Relaxed structures: F-43m AlAs(110) on I4/m Ba2CaWO6(101)

5 cells of AlAs(110) on 4 of Ba2CaWO6(101), with [001] along [1-1-1]; the film is strained by +4.6% and +2.4% in the plane and −1.8% along its normal. The learned potential PET-MAD placed the film on the substrate, for up to three pairs of terminations. DFT then relaxed up to 6 Å on each side of the interface, with the rest of the substrate held and the rest of the film rigid, and the same atoms of each slab alone.

The interface (45 Al, 45 As, 32 Ba, 16 Ca, 96 O and 16 W atoms), relaxed in r2SCAN+rVV10:
250
Lattice="2.9624 5.1322 0 -17.7743 10.2644 0 0 0 50.4" pbc="T T F"
Ca -2.919 1.754 6.726
Ca -11.806 6.886 6.726
O -1.496 3.023 7.65
O -10.383 8.155 7.65
O 1.183 2.422 7.81
O 0.345 5.072 7.763
O -7.704 7.554 7.81
O -1.655 7.59 7.775
O -8.542 10.204 7.763
O -10.542 12.723 7.775
O -5.774 4.977 7.879
Ba -8.71 5.051 7.878
O -4.398 7.852 7.94
O -14.661 10.109 7.879
Ba -17.597 10.183 7.878
O -13.285 12.984 7.94
Ba -3.119 5.246 7.994
Ba -12.006 10.378 7.994
W 0.031 3.427 8.81
W -8.856 8.56 8.81
W -5.933 3.435 8.87
W -14.82 8.567 8.87
O -0.244 1.865 9.931
O -9.131 6.998 9.931
O -4.449 4.07 10.013
O 1.444 4.055 9.966
O -1.266 4.375 9.965
Ba -5.905 6.843 10.038
O -13.336 9.202 10.013
O -7.443 9.187 9.966
O -10.153 9.507 9.965
Ba -14.792 11.975 10.038
O -7.19 4.331 10.06
O -3.021 6.987 10.062
O -16.077 9.463 10.06
O -11.908 12.12 10.062
Ba -0.035 6.853 10.201
Ba -8.922 11.985 10.201
Ca -0.007 0.009 11.331
Ca -8.895 5.141 11.331
Ca -2.955 5.131 11.35
Ca -11.842 10.263 11.35
Ba -5.925 3.426 12.538
Ba 0 3.426 12.538
Ba -14.812 8.558 12.538
Ba -8.887 8.558 12.538
O -2.962 3.284 12.639
O -4.605 6.041 12.608
O 1.32 6.041 12.608
O -11.85 8.416 12.639
O -5.925 8.416 12.639
O -13.492 11.173 12.608
O -7.567 11.173 12.608
O -14.812 13.548 12.639
O -7.321 6.085 12.67
O -1.396 6.085 12.67
O -16.208 11.217 12.67
O -10.283 11.217 12.67
W -2.962 1.715 13.748
W -11.85 6.847 13.748
W -5.925 6.847 13.748
W -14.812 11.979 13.748
O -1.566 2.477 14.826
O -10.453 7.609 14.826
O -4.529 7.609 14.826
O -13.416 12.741 14.826
O -4.282 2.521 14.888
O -5.925 5.278 14.857
O 0 5.278 14.857
O -13.169 7.653 14.888
O -7.245 7.653 14.888
O -14.812 10.41 14.857
O -8.887 10.41 14.857
O -16.132 12.785 14.888
Ba 0 0.004 14.957
Ba -8.887 5.136 14.957
Ba -2.962 5.136 14.957
Ba -11.85 10.268 14.957
Ca -5.925 3.425 16.167
Ca 0 3.425 16.167
Ca -14.812 8.557 16.167
Ca -8.887 8.557 16.167
Ba -2.962 1.714 17.376
O -1.643 4.329 17.446
Ba -11.85 6.846 17.376
Ba -5.925 6.846 17.376
O -10.53 9.461 17.446
O -4.605 9.461 17.446
Ba -14.812 11.978 17.376
O -13.492 14.593 17.446
O 0 1.571 17.477
O -4.359 4.373 17.508
O 1.566 4.373 17.508
O -8.887 6.704 17.477
O -2.962 6.704 17.477
O -13.246 9.505 17.508
O -7.321 9.505 17.508
O -11.85 11.836 17.477
W 0 0.002 18.586
W -8.887 5.135 18.586
W -2.962 5.135 18.586
W -11.849 10.267 18.586
O -1.32 0.808 19.726
O -2.962 3.566 19.695
O -10.207 5.941 19.726
O -7.491 5.896 19.664
O -4.282 5.941 19.726
O -1.566 5.896 19.664
O -11.85 8.698 19.695
O -5.925 8.698 19.695
O -16.378 11.029 19.664
O -10.453 11.029 19.664
O -13.169 11.073 19.726
O -14.812 13.83 19.695
Ba -5.925 3.424 19.795
Ba 0 3.424 19.795
Ba -14.812 8.556 19.795
Ba -8.887 8.556 19.795
Ca -2.914 1.709 20.984
Ca -14.801 12.015 21.043
Ca -8.891 11.95 21.028
Ca -5.946 6.815 21.105
O -4.58 2.903 22.002
O 1.313 2.822 22.12
Ba -2.74 5.058 22.172
Ba 2.853 5.169 22.171
O -10.278 7.775 22.198
O -7.598 7.806 22.151
Ba -11.67 10.198 22.203
Ba -6.037 10.242 22.2
O -1.402 2.702 22.292
O -8.939 10.118 22.288
O -6.235 4.937 22.428
O -0.079 5.106 22.402
O -15.132 10.172 22.39
O -13.088 12.824 22.364
O -10.504 12.689 22.749
O -4.44 7.798 22.943
W -5.698 3.334 23.357
W -8.91 8.445 23.424
W -14.787 8.7 23.438
W 0.043 3.425 23.482
O 0.169 1.741 24.262
O -8.887 6.827 24.309
O -2.285 6.888 24.25
O -13.448 9.712 24.335
O 1.442 4.169 24.447
O -10.346 9.248 24.417
O -7.534 9.227 24.428
O -4.797 4.424 24.543
O -1.38 4.082 24.579
Ba -8.664 11.61 24.629
Ba -2.498 1.522 24.716
Ba -15.002 12.054 24.835
O -12.917 13.706 24.842
Ba -6.23 6.933 24.919
Ca -3.055 5.332 25.764
Ca -11.823 9.817 25.983
O -10.803 11.679 26.253
O -4.156 7.127 26.447
As -0.317 1.321 27.689
As -3.968 3.17 27.727
As -7.44 5.307 27.683
As -14.508 9.604 27.71
As -11.001 7.48 27.815
Al -3.627 8.08 27.76
Al -10.548 12.384 27.791
Al -6.805 10.564 28.264
Al -13.876 14.719 28.303
Al 0.329 6.443 28.469
Al 0.411 2.523 29.735
Al -3.277 4.515 29.719
Al -6.721 6.544 29.695
As -7.774 8.875 29.744
As -11.322 11.005 29.743
As -14.859 13.012 29.749
As -0.732 4.735 29.793
As -4.246 6.804 29.792
Al -10.281 8.727 29.774
Al -13.789 10.719 29.761
As -0.362 1.218 31.722
As -3.939 3.243 31.742
As -7.48 5.309 31.729
As -11.022 7.375 31.736
Al -3.491 8.139 31.728
As -14.583 9.432 31.739
Al -7.013 10.206 31.739
Al -10.564 12.273 31.732
Al 0.078 6.107 31.764
Al -14.117 14.331 31.76
Al 0.383 2.509 33.703
Al -3.172 4.562 33.703
As -0.668 4.793 33.703
Al -6.727 6.615 33.703
As -4.223 6.846 33.703
Al -10.282 8.668 33.703
As -7.778 8.899 33.703
Al -13.837 10.721 33.703
As -11.333 10.952 33.703
As -14.888 13.005 33.703
As -0.372 1.201 35.669
As -3.927 3.254 35.669
As -7.482 5.306 35.669
Al 0.086 6.102 35.67
As -11.037 7.359 35.669
Al -3.468 8.155 35.67
As -14.592 9.412 35.669
Al -7.023 10.208 35.67
Al -10.578 12.261 35.67
Al -14.133 14.313 35.67
Al 0.383 2.509 37.636
Al -3.172 4.562 37.636
As -0.668 4.793 37.636
Al -6.727 6.615 37.636
As -4.223 6.846 37.636
Al -10.282 8.668 37.636
As -7.778 8.899 37.636
Al -13.837 10.721 37.636
As -11.333 10.952 37.636
As -14.888 13.005 37.636
As -0.359 1.221 39.611
As -3.914 3.274 39.611
As -7.469 5.327 39.611
Al 0.093 6.11 39.589
As -11.024 7.38 39.611
Al -3.462 8.163 39.589
As -14.579 9.432 39.611
Al -7.016 10.216 39.589
Al -10.571 12.269 39.589
Al -14.126 14.322 39.589
Al 0.379 2.501 41.642
Al -3.176 4.553 41.642
As -0.675 4.782 41.567
Al -6.731 6.606 41.642
As -4.23 6.835 41.567
Al -10.285 8.659 41.642
As -7.785 8.888 41.567
Al -13.84 10.712 41.642
As -11.339 10.941 41.567
As -14.894 12.994 41.567
Al 0.296 6.472 43.034
Al -3.259 8.525 43.034
Al -6.814 10.578 43.034
Al -10.368 12.631 43.034
Al -13.923 14.684 43.034
As -0.31 1.314 43.684
As -3.865 3.367 43.684
As -7.42 5.42 43.684
As -10.974 7.473 43.684
As -14.529 9.525 43.684

The strained slab of F-43m AlAs(110) alone (45 Al and 45 As atoms), relaxed in r2SCAN+rVV10:
90
Lattice="2.9624 5.1322 0 -17.7743 10.2644 0 0 0 30.24" pbc="T T F"
As -0.315 1.314 7.11
As -3.872 3.367 7.111
As -7.428 5.42 7.111
As -10.981 7.474 7.107
As -14.535 9.526 7.109
Al 0.291 6.476 7.767
Al -3.265 8.529 7.766
Al -6.821 10.582 7.766
Al -10.374 12.634 7.767
Al -13.928 14.686 7.766
Al 0.377 2.504 9.148
Al -3.178 4.557 9.148
Al -6.733 6.61 9.148
Al -10.288 8.662 9.147
Al -13.843 10.715 9.148
As -0.679 4.781 9.224
As -4.234 6.834 9.224
As -7.789 8.886 9.224
As -11.344 10.939 9.224
As -14.899 12.992 9.224
As -0.362 1.221 11.176
As -3.917 3.273 11.176
As -7.472 5.326 11.176
Al 0.09 6.109 11.202
As -11.027 7.38 11.175
Al -3.465 8.162 11.202
As -14.581 9.432 11.176
Al -7.02 10.215 11.201
Al -10.575 12.267 11.201
Al -14.13 14.32 11.201
Al 0.381 2.508 13.152
Al -3.174 4.56 13.152
As -0.67 4.791 13.152
Al -6.729 6.613 13.152
As -4.225 6.844 13.152
Al -10.283 8.666 13.152
As -7.78 8.897 13.152
Al -13.838 10.719 13.152
As -11.335 10.95 13.152
As -14.889 13.003 13.152
As -0.374 1.199 15.118
As -3.929 3.252 15.118
As -7.483 5.305 15.118
Al 0.085 6.1 15.118
As -11.038 7.357 15.118
Al -3.47 8.153 15.118
As -14.593 9.41 15.118
Al -7.025 10.206 15.118
Al -10.579 12.259 15.118
Al -14.134 14.312 15.118
Al 0.381 2.508 17.085
Al -3.174 4.56 17.085
As -0.67 4.791 17.085
Al -6.729 6.613 17.085
As -4.225 6.844 17.085
Al -10.283 8.666 17.085
As -7.78 8.897 17.085
Al -13.838 10.719 17.085
As -11.335 10.95 17.085
As -14.889 13.003 17.085
Al 0.092 6.108 19.038
Al -3.463 8.161 19.038
Al -7.018 10.214 19.038
Al -10.573 12.267 19.038
Al -14.127 14.32 19.038
As -0.361 1.219 19.059
As -3.916 3.272 19.059
As -7.47 5.325 19.059
As -11.025 7.378 19.059
As -14.58 9.431 19.059
As -0.676 4.78 21.016
As -4.231 6.833 21.016
As -7.786 8.886 21.016
As -11.341 10.939 21.016
As -14.896 12.992 21.016
Al 0.378 2.499 21.091
Al -3.177 4.551 21.091
Al -6.732 6.604 21.091
Al -10.287 8.657 21.091
Al -13.842 10.71 21.091
Al 0.295 6.47 22.483
Al -3.26 8.523 22.483
Al -6.815 10.576 22.483
Al -10.37 12.629 22.483
Al -13.925 14.682 22.483
As -0.311 1.312 23.133
As -3.866 3.365 23.133
As -7.421 5.418 23.133
As -10.976 7.471 23.133
As -14.531 9.524 23.133
